Relaxed structures: C2/m Hf2Te(001) on Amm2 BaTiO3(010)

3 cells of Hf2Te(001) on 4 of BaTiO3(010), with [1-30] along [20-1]; the film is strained by +4.8% and +1.5% in the plane and −1.7% along its normal. The learned potential PET-MAD placed the film on the substrate, for up to three pairs of terminations. DFT then relaxed up to 6 Å on each side of the interface, with the rest of the substrate held and the rest of the film rigid, and the same atoms of each slab alone.

The interface (28 Ba, 48 Hf, 84 O, 24 Te and 28 Ti atoms), relaxed in r2SCAN+rVV10:
212
Lattice="7.9432 5.6833 0 -7.9432 5.6833 0 0 0 51.84" pbc="T T F"
O -5.96 7.101 6.524
O -1.988 7.101 6.524
O 1.984 7.101 6.524
O 5.955 7.101 6.524
Ba 0.003 0.006 7.583
Ba -3.968 5.689 7.583
Ba 0.003 5.689 7.583
Ba 3.975 5.689 7.583
O -3.977 3.015 7.681
O -0.005 3.015 7.681
O 3.967 3.015 7.681
O -0.005 8.698 7.681
Ti -1.976 2.628 7.766
Ti 1.995 2.628 7.766
Ti -1.976 8.311 7.766
Ti 1.995 8.311 7.766
O -5.961 4.432 9.067
O -1.989 4.432 9.067
O 1.982 4.432 9.067
O 5.954 4.432 9.067
O -1.985 1.513 9.186
O 1.986 1.513 9.186
O -1.985 7.196 9.186
O 1.986 7.196 9.186
O -0.003 0.065 10.516
Ti -5.951 5.599 10.512
Ti -1.98 5.599 10.512
Ti 1.992 5.599 10.512
Ti 5.964 5.599 10.512
O -3.975 5.748 10.516
O -0.003 5.748 10.516
O 3.968 5.748 10.516
Ba -3.969 2.854 10.566
Ba 0.003 2.854 10.566
Ba 3.975 2.854 10.566
Ba 0.003 8.537 10.566
O -5.957 4.355 11.93
O -1.986 4.354 11.93
O 1.986 4.354 11.93
O 5.957 4.354 11.93
O -1.986 1.513 11.976
O 1.986 1.513 11.976
O -1.986 7.196 11.976
O 1.986 7.196 11.976
Ba 0 0.008 13.37
Ti -1.986 2.783 13.37
Ti 1.986 2.783 13.37
O -3.972 2.919 13.37
O 0 2.919 13.37
O 3.972 2.919 13.37
Ba -3.972 5.691 13.37
Ba 0 5.691 13.37
Ba 3.972 5.691 13.37
Ti -1.986 8.466 13.37
Ti 1.986 8.466 13.37
O 0 8.603 13.37
O -1.986 1.513 14.764
O 1.986 1.513 14.764
O -5.957 4.355 14.81
O -1.986 4.354 14.81
O 1.986 4.354 14.81
O 5.957 4.354 14.81
O -1.986 7.196 14.764
O 1.986 7.196 14.764
O 0 0.078 16.204
Ba -3.972 2.849 16.204
Ba 0 2.849 16.204
Ba 3.972 2.849 16.204
Ti -5.957 5.625 16.204
Ti -1.986 5.625 16.204
Ti 1.986 5.625 16.204
Ti 5.957 5.625 16.204
O -3.972 5.761 16.204
O 0 5.761 16.204
O 3.972 5.761 16.204
Ba 0 8.532 16.204
O -1.986 1.513 17.645
O 1.986 1.513 17.645
O -5.957 4.355 17.598
O -1.986 4.354 17.598
O 1.986 4.354 17.598
O 5.957 4.354 17.598
O -1.986 7.196 17.645
O 1.986 7.196 17.645
Ba 0 0.008 19.038
Ti -1.986 2.783 19.038
Ti 1.986 2.783 19.038
O -3.972 2.919 19.038
O 0 2.919 19.038
O 3.972 2.919 19.038
Ba -3.972 5.691 19.038
Ba 0 5.691 19.038
Ba 3.972 5.691 19.038
Ti -1.986 8.466 19.038
Ti 1.986 8.466 19.038
O 0 8.603 19.038
O -1.978 1.498 20.422
O -1.984 7.184 20.422
O 1.993 1.476 20.467
O -5.951 4.348 20.489
O -1.981 4.342 20.538
O 1.991 4.345 20.535
O 5.967 4.345 20.533
O 1.992 7.179 20.492
Ba -3.965 2.867 21.849
Ba -0.014 2.897 21.842
Ba 3.978 2.895 21.841
Ti -5.983 5.702 21.775
Ba -0.014 8.556 21.838
O 0.052 0.077 21.907
Ti -2.046 5.64 21.911
Ti 5.933 5.648 21.902
Ti 1.951 5.675 21.883
O -3.971 5.752 21.906
O 0.034 5.764 21.939
O 3.993 5.761 21.938
O -1.956 1.568 23.169
O -1.993 7.254 23.165
O 2.018 1.478 23.332
O -5.942 4.322 23.29
O 2.002 4.366 23.368
O -1.992 4.491 23.41
O 5.996 4.488 23.402
O 2.003 7.132 23.483
Ti 1.983 2.814 24.55
Ti 1.973 8.695 24.542
Ti -1.989 2.664 24.625
O 0.041 2.986 24.649
Ti -2.007 8.355 24.605
O -3.943 2.927 24.682
O 3.99 3.03 24.668
O 0.01 8.618 24.683
Ba 0.056 0.062 24.814
Ba -0.023 5.733 24.771
Ba 3.994 5.738 24.788
Ba -4.015 5.727 24.939
O -1.964 1.409 25.822
O -2.026 7.107 25.821
O 2.035 1.736 26.139
O 2.03 9.786 26.149
Hf 1.894 2.144 28.051
Te -0.435 3.864 28.082
Hf 1.925 9.454 28.069
Te 7.673 5.761 28.23
Te -0.261 7.64 28.183
Hf 1.877 5.669 28.372
Te 4.137 3.846 28.701
Te -3.927 5.756 28.738
Te 4.065 7.615 28.717
Hf -1.126 1.985 30.231
Hf -1.119 5.764 30.232
Hf -1.089 9.54 30.245
Hf 1.468 3.869 30.633
Hf -6.425 5.769 30.654
Hf 1.532 7.596 30.659
Hf -3.965 3.836 30.986
Hf 3.996 5.718 30.995
Hf -3.955 7.64 30.987
Hf -1.327 3.889 32.537
Hf 6.616 5.784 32.537
Hf -1.327 7.678 32.537
Hf 1.253 1.962 32.922
Hf 1.253 5.75 32.922
Hf 1.253 9.539 32.922
Hf 3.866 3.806 33.366
Hf -4.077 5.7 33.366
Hf 3.866 7.595 33.366
Te -1.327 1.969 34.774
Te -1.327 5.758 34.774
Te -1.327 9.547 34.774
Te -4.876 3.851 35.43
Hf 0.842 3.861 35.408
Te 3.067 5.746 35.43
Hf -7.101 5.755 35.408
Te -4.876 7.64 35.43
Hf 0.842 7.65 35.408
Hf 1.812 1.927 38.026
Te -0.409 3.829 38.007
Hf 1.812 5.716 38.026
Te 7.534 5.724 38.007
Te -0.409 7.618 38.007
Hf 1.812 9.504 38.026
Te 3.981 3.821 38.657
Te -3.963 5.715 38.657
Te 3.98 7.609 38.657
Hf -1.227 1.981 40.066
Hf -1.227 5.77 40.066
Hf -1.227 9.559 40.066
Hf 1.403 3.814 40.516
Hf -6.54 5.708 40.516
Hf 1.403 7.603 40.516
Hf -3.962 3.79 40.895
Hf 3.981 5.684 40.895
Hf -3.962 7.579 40.895
Hf -1.361 3.838 42.416
Hf 6.583 5.732 42.416
Hf -1.361 7.627 42.416
Hf 1.181 1.927 42.749
Hf 1.181 5.716 42.749
Hf 1.181 9.505 42.749
Hf 3.781 3.814 43.248
Hf -4.162 5.709 43.248
Hf 3.781 7.603 43.248
Te -1.426 1.941 44.715
Te -1.426 5.73 44.715
Te -1.426 9.519 44.715
Hf 0.774 3.829 44.964
Hf -7.169 5.723 44.964
Hf 0.774 7.618 44.964
Te -5.033 3.823 45.373
Te 2.91 5.717 45.373
Te -5.033 7.612 45.373

The strained slab of C2/m Hf2Te(001) alone (48 Hf and 24 Te atoms), relaxed in r2SCAN+rVV10:
72
Lattice="7.9432 5.6833 0 -7.9432 5.6833 0 0 0 30.72" pbc="T T F"
Te -0.261 3.859 6.725
Te 7.682 5.753 6.725
Te -0.261 7.648 6.725
Hf 1.897 1.958 7.099
Hf 1.897 5.747 7.099
Hf 1.897 9.536 7.099
Te 4.11 3.846 7.361
Te -3.833 5.741 7.361
Te 4.11 7.635 7.361
Hf -1.094 1.977 8.842
Hf -1.094 5.766 8.842
Hf -1.094 9.554 8.842
Hf 1.51 3.85 9.313
Hf -6.433 5.744 9.313
Hf 1.51 7.638 9.313
Hf -3.937 3.838 9.632
Hf 4.006 5.733 9.632
Hf -3.937 7.627 9.632
Hf -1.321 3.89 11.177
Hf 6.622 5.785 11.177
Hf -1.321 7.679 11.177
Hf 1.259 1.963 11.561
Hf 1.259 5.752 11.561
Hf 1.259 9.54 11.561
Hf 3.872 3.807 12.005
Hf -4.071 5.702 12.005
Hf 3.872 7.596 12.005
Te -1.321 1.97 13.413
Te -1.321 5.759 13.413
Te -1.321 9.548 13.413
Hf 0.848 3.862 14.047
Hf -7.095 5.756 14.047
Hf 0.848 7.651 14.047
Te -4.87 3.852 14.069
Te 3.073 5.747 14.069
Te -4.87 7.641 14.069
Te -0.403 3.831 16.646
Te 7.54 5.725 16.646
Te -0.403 7.62 16.646
Hf 1.819 1.928 16.665
Hf 1.819 5.717 16.665
Hf 1.819 9.506 16.665
Te 3.987 3.822 17.296
Te -3.956 5.716 17.296
Te 3.987 7.611 17.296
Hf -1.22 1.982 18.705
Hf -1.22 5.771 18.705
Hf -1.22 9.56 18.705
Hf 1.409 3.815 19.155
Hf -6.534 5.709 19.155
Hf 1.409 7.604 19.155
Hf -3.955 3.791 19.534
Hf 3.988 5.685 19.534
Hf -3.955 7.58 19.534
Hf -1.354 3.839 21.056
Hf 6.589 5.733 21.056
Hf -1.354 7.628 21.056
Hf 1.187 1.929 21.389
Hf 1.187 5.717 21.389
Hf 1.187 9.506 21.389
Hf 3.787 3.815 21.888
Hf -4.156 5.71 21.888
Hf 3.787 7.604 21.888
Te -1.42 1.942 23.354
Te -1.42 5.731 23.354
Te -1.42 9.52 23.354
Hf 0.781 3.83 23.604
Hf -7.163 5.724 23.604
Hf 0.781 7.619 23.604
Te -5.026 3.824 24.013
Te 2.917 5.718 24.013
Te -5.026 7.613 24.013
